Relaxed crystal structures

Gd2Ir2CuSi3 (Amm2), relaxed in r2SCAN:
{"group": "Amm2", "cell": {"a": 4.064, "b": 4.071, "c": 16.883}, "sites": [["Gd", "2a", 0, 0, 0], ["Gd", "2b", 0.5, 0, 0.2054], ["Ir", "2a", 0, 0, 0.3526], ["Ir", "2b", 0.5, 0, 0.8523], ["Cu", "2a", 0, 0, 0.6365], ["Si", "2a", 0, 0, 0.7755], ["Si", "2b", 0.5, 0, 0.4278], ["Si", "2b", 0.5, 0, 0.5702]]}

GdCu3Ga2 (Cmmm), relaxed in r2SCAN:
{"group": "Cmmm", "cell": {"a": 5.208, "b": 8.775, "c": 4.106}, "sites": [["Gd", "2a", 0, 0, 0], ["Cu", "4i", 0, 0.3381, 0], ["Cu", "2c", 0.5, 0, 0.5], ["Ga", "4f", 0.25, 0.25, 0.5]]}

GdMgCu (P-62m), relaxed in r2SCAN:
{"group": "P-62m", "cell": {"a": 7.407, "c": 4.109}, "sites": [["Gd", "3g", 0.59, 0, 0.5], ["Mg", "3f", 0.2421, 0, 0], ["Cu", "2c", "1/3", "2/3", 0], ["Cu", "1b", 0, 0, 0.5]]}

GdMg4CuAg4 (P4/m), relaxed in r2SCAN:
{"group": "P4/m", "cell": {"a": 7.8, "c": 3.101}, "sites": [["Gd", "1a", 0, 0, 0], ["Mg", "4j", 0.3805, 0.2328, 0], ["Ag", "4k", 0.09, 0.3399, 0.5], ["Cu", "1d", 0.5, 0.5, 0.5]]}

NaMg4CuAg4 (P4/m), relaxed in r2SCAN:
{"group": "P4/m", "cell": {"a": 7.69, "c": 3.082}, "sites": [["Na", "1a", 0, 0, 0], ["Mg", "4j", 0.3832, 0.2277, 0], ["Ag", "4k", 0.0904, 0.3353, 0.5], ["Cu", "1d", 0.5, 0.5, 0.5]]}

GdMg5Cu2 (Immm), relaxed in r2SCAN:
{"group": "Immm", "cell": {"a": 8.169, "b": 10.09, "c": 4.031}, "sites": [["Gd", "2a", 0, 0, 0], ["Cu", "4h", 0, 0.2307, 0.5], ["Mg", "2b", 0, 0.5, 0.5], ["Mg", "8n", 0.1894, 0.3426, 0]]}

GdMg5Cu2 (Immm), relaxed in PBE:
{"group": "Immm", "cell": {"a": 8.218, "b": 10, "c": 4.136}, "sites": [["Gd", "2a", 0, 0, 0], ["Cu", "4h", 0, 0.2293, 0.5], ["Mg", "2b", 0, 0.5, 0.5], ["Mg", "8n", 0.188, 0.3419, 0]]}

LiGdMg4Cu2 (Immm), relaxed in r2SCAN:
{"group": "Immm", "cell": {"a": 8.397, "b": 10.431, "c": 3.649}, "sites": [["Gd", "2a", 0, 0, 0], ["Cu", "4h", 0, 0.2261, 0.5], ["Li", "2b", 0, 0.5, 0.5], ["Mg", "8n", 0.1895, 0.35, 0]]}

GdMg4Cu2Cd (Immm), relaxed in r2SCAN:
{"group": "Immm", "cell": {"a": 8.312, "b": 10.447, "c": 3.745}, "sites": [["Gd", "2a", 0, 0, 0], ["Cu", "4h", 0, 0.227, 0.5], ["Cd", "2b", 0, 0.5, 0.5], ["Mg", "8n", 0.1906, 0.3485, 0]]}

GdMg8Cu (C2/m), relaxed in r2SCAN:
{"group": "C2/m", "cell": {"a": 18.831, "b": 3.836, "c": 12.936, "beta": 104.66}, "sites": [["Gd", "4i", 0.7695, 0, 0.1289], ["Cu", "4i", 0.1534, 0, 0.0644], ["Mg", "2a", 0, 0, 0], ["Mg", "4i", 0.3997, 0, 0.0796], ["Mg", "4i", 0.589, 0, 0.1576], ["Mg", "4i", 0.99, 0, 0.2504], ["Mg", "4i", 0.1954, 0, 0.2916], ["Mg", "4i", 0.3837, 0, 0.3313], ["Mg", "4i", 0.6006, 0, 0.4034], ["Mg", "4i", 0.7956, 0, 0.4434], ["Mg", "2c", 0, 0, 0.5]]}
